Relaxed point defects in AgP15 (P-1)

Each is one defect in a periodic cell, named by the atoms that it adds and removes. Nearby atoms may have rearranged, and its site needn't be the most stable one. Unless it was free, the lattice is the bulk crystal's, which may come from another functional.

Ga in place of one P atom (Ag4GaP59, charge -2), loosely relaxed in r2SCAN+rVV10:
64
Lattice="4.4186 8.6875 -0.0237 -1.6362 -2.6123 10.7574 9.5523 -8.5548 -0.1244" pbc="T T T"
P 8.468 -1.567 0.696
P 5.885 7.02 0.708
P 2.756 1.324 0.947
P 9.768 1.434 0.929
P 6.806 -4.435 0.953
P 4.236 4.165 0.982
P 6.599 -2.345 1.552
P 0.929 0.293 1.567
P 7.95 0.393 1.559
P 4.004 6.258 1.561
P 9.38 3.414 1.827
P 2.387 3.3 1.869
P 3.101 -2.461 2.146
P 10.094 -2.373 2.094
P 4.375 0.454 2.243
P 8.426 -5.236 2.28
P 11.366 0.585 2.266
P 5.876 3.382 2.282
P 9 -3.556 3.58
P 3.313 -0.859 3.636
P 10.345 -0.799 3.624
P 6.404 5.059 3.603
P 7.312 -6.466 3.728
P 7.184 -2.257 3.695
P 1.141 -0.201 3.732
P 8.169 -0.152 3.72
P 4.753 2.084 3.681
P 4.594 6.356 3.704
P 5.287 -5.636 3.953
P 2.757 2.918 3.961
Ag 9.451 -7.284 5.194
Ag 5.746 -3.615 5.336
Ag 6.625 1.133 5.304
Ag 3.156 5.005 5.325
P 7.072 3.17 6.695
P 8.04 -8.607 6.84
P 6.161 -7.548 6.85
Ga 9.783 -5.354 6.775
P 10.873 -3.072 6.886
P 4.18 -2.339 6.886
P 9.06 -1.812 6.869
P 5.201 -0.257 6.931
P 5.073 4.018 6.882
P 7.477 -4.494 6.991
P 1.998 -1.669 6.987
P 3.382 1.047 6.955
P 9.363 -0.081 8.191
P 6.335 -5.846 8.266
P 0.95 -3.027 8.35
P 3.879 2.751 8.252
P 7.823 -2.828 8.372
P 2.236 -0.061 8.469
P 2.945 -5.885 8.833
P 8.361 -8.631 8.973
P 11.283 -2.9 9.032
P 4.392 -2.857 9.051
P 5.756 -0.121 9.084
P 9.798 -5.69 9.175
P 5.466 1.977 9.62
P 6.482 -9.517 9.69
P 7.898 -6.602 9.731
P 2.562 -3.876 9.675
P 9.391 -3.651 9.843
P 3.856 -0.891 9.884

Ga in place of one P atom (Ag4GaP59), loosely relaxed in r2SCAN+rVV10:
64
Lattice="4.4186 8.6875 -0.0237 -1.6362 -2.6123 10.7574 9.5523 -8.5548 -0.1244" pbc="T T T"
P 8.566 -1.637 0.702
P 5.944 6.992 0.716
P 6.857 -4.484 0.905
P 9.85 1.363 0.919
P 2.816 1.311 0.957
P 4.279 4.145 1.026
P 6.637 -2.386 1.46
P 0.979 0.279 1.54
P 7.996 0.349 1.471
P 4.046 6.251 1.551
P 9.397 3.376 1.725
P 2.392 3.3 1.825
P 3.136 -2.49 2.184
P 10.131 -2.399 2.197
P 8.431 -5.259 2.302
P 4.405 0.479 2.32
P 11.389 0.548 2.346
P 5.865 3.361 2.405
P 8.934 -3.566 3.611
P 7.122 -2.257 3.627
P 7.257 -6.441 3.74
P 3.34 -0.874 3.664
P 10.274 -0.78 3.688
P 1.186 -0.204 3.701
P 8.103 -0.139 3.654
P 6.407 5.079 3.664
P 4.603 6.382 3.699
P 4.677 2.108 3.782
P 5.228 -5.615 3.869
P 2.665 2.976 3.951
Ag 9.509 -7.262 5.22
Ag 5.6 -3.565 5.238
Ag 6.647 1.132 5.326
Ag 3.194 5.033 5.296
P 7.07 3.174 6.722
P 8.119 -8.496 6.826
P 6.166 -7.521 6.832
P 10.877 -3.125 6.83
P 9.056 -1.85 6.816
P 4.148 -2.307 6.901
P 5.171 -0.221 6.928
P 5.071 4.031 6.896
Ga 9.593 -5.287 6.955
P 7.339 -4.484 6.966
P 1.982 -1.638 7.018
P 3.355 1.072 7.016
P 9.413 -0.131 8.128
P 6.312 -5.859 8.301
P 3.872 2.782 8.284
P 0.934 -3.011 8.362
P 7.831 -2.859 8.357
P 2.24 -0.053 8.528
P 2.914 -5.866 8.866
P 8.405 -8.644 8.981
P 11.331 -2.958 8.977
P 4.38 -2.845 9.054
P 5.744 -0.094 9.079
P 9.834 -5.76 9.248
P 10.953 -0.894 9.602
P 2.543 -3.85 9.694
P 5.447 1.99 9.654
P 7.905 -6.63 9.751
P 9.421 -3.69 9.808
P 3.877 -0.885 9.917

Ga in place of one P atom (Ag4GaP59, charge -1, atomic moments summing to 0.5 μB), relaxed in r2SCAN+rVV10:
64
Lattice="4.4186 8.6875 -0.0237 -1.6362 -2.6123 10.7574 9.5523 -8.5548 -0.1244" pbc="T T T"
P 8.504 -1.597 0.697
P 5.909 7.01 0.706
P 6.82 -4.452 0.932
P 2.78 1.322 0.945
P 9.802 1.405 0.925
P 4.253 4.16 0.995
P 6.611 -2.361 1.519
P 7.968 0.375 1.522
P 0.951 0.29 1.551
P 4.02 6.258 1.551
P 2.387 3.306 1.841
P 9.384 3.396 1.789
P 10.111 -2.382 2.13
P 3.114 -2.474 2.155
P 8.426 -5.244 2.28
P 4.385 0.47 2.273
P 11.377 0.569 2.295
P 5.865 3.376 2.335
P 8.973 -3.561 3.585
P 3.328 -0.868 3.642
P 10.314 -0.79 3.646
P 6.404 5.071 3.627
P 7.289 -6.455 3.726
P 7.161 -2.255 3.671
P 1.168 -0.201 3.711
P 8.14 -0.143 3.693
P 4.716 2.098 3.725
P 4.596 6.372 3.696
P 5.262 -5.632 3.922
P 2.713 2.951 3.948
Ag 9.467 -7.267 5.203
Ag 5.687 -3.594 5.288
Ag 6.634 1.137 5.312
Ag 3.178 5.024 5.307
P 7.071 3.175 6.703
P 8.087 -8.56 6.833
P 6.171 -7.537 6.844
P 9.056 -1.831 6.848
Ga 9.685 -5.321 6.858
P 10.876 -3.094 6.859
P 4.165 -2.326 6.886
P 5.19 -0.242 6.926
P 5.072 4.025 6.886
P 7.41 -4.482 6.98
P 1.993 -1.657 6.999
P 3.375 1.055 6.985
P 9.39 -0.105 8.161
P 6.334 -5.854 8.283
P 3.876 2.766 8.264
P 0.939 -3.017 8.352
P 7.827 -2.842 8.372
P 2.237 -0.058 8.493
P 2.93 -5.875 8.844
P 8.38 -8.638 8.982
P 4.386 -2.85 9.046
P 11.304 -2.929 9.008
P 5.75 -0.108 9.079
P 9.819 -5.723 9.206
P 10.925 -0.863 9.638
P 5.459 1.984 9.632
P 7.908 -6.617 9.742
P 2.552 -3.862 9.677
P 9.406 -3.671 9.828
P 3.866 -0.888 9.896
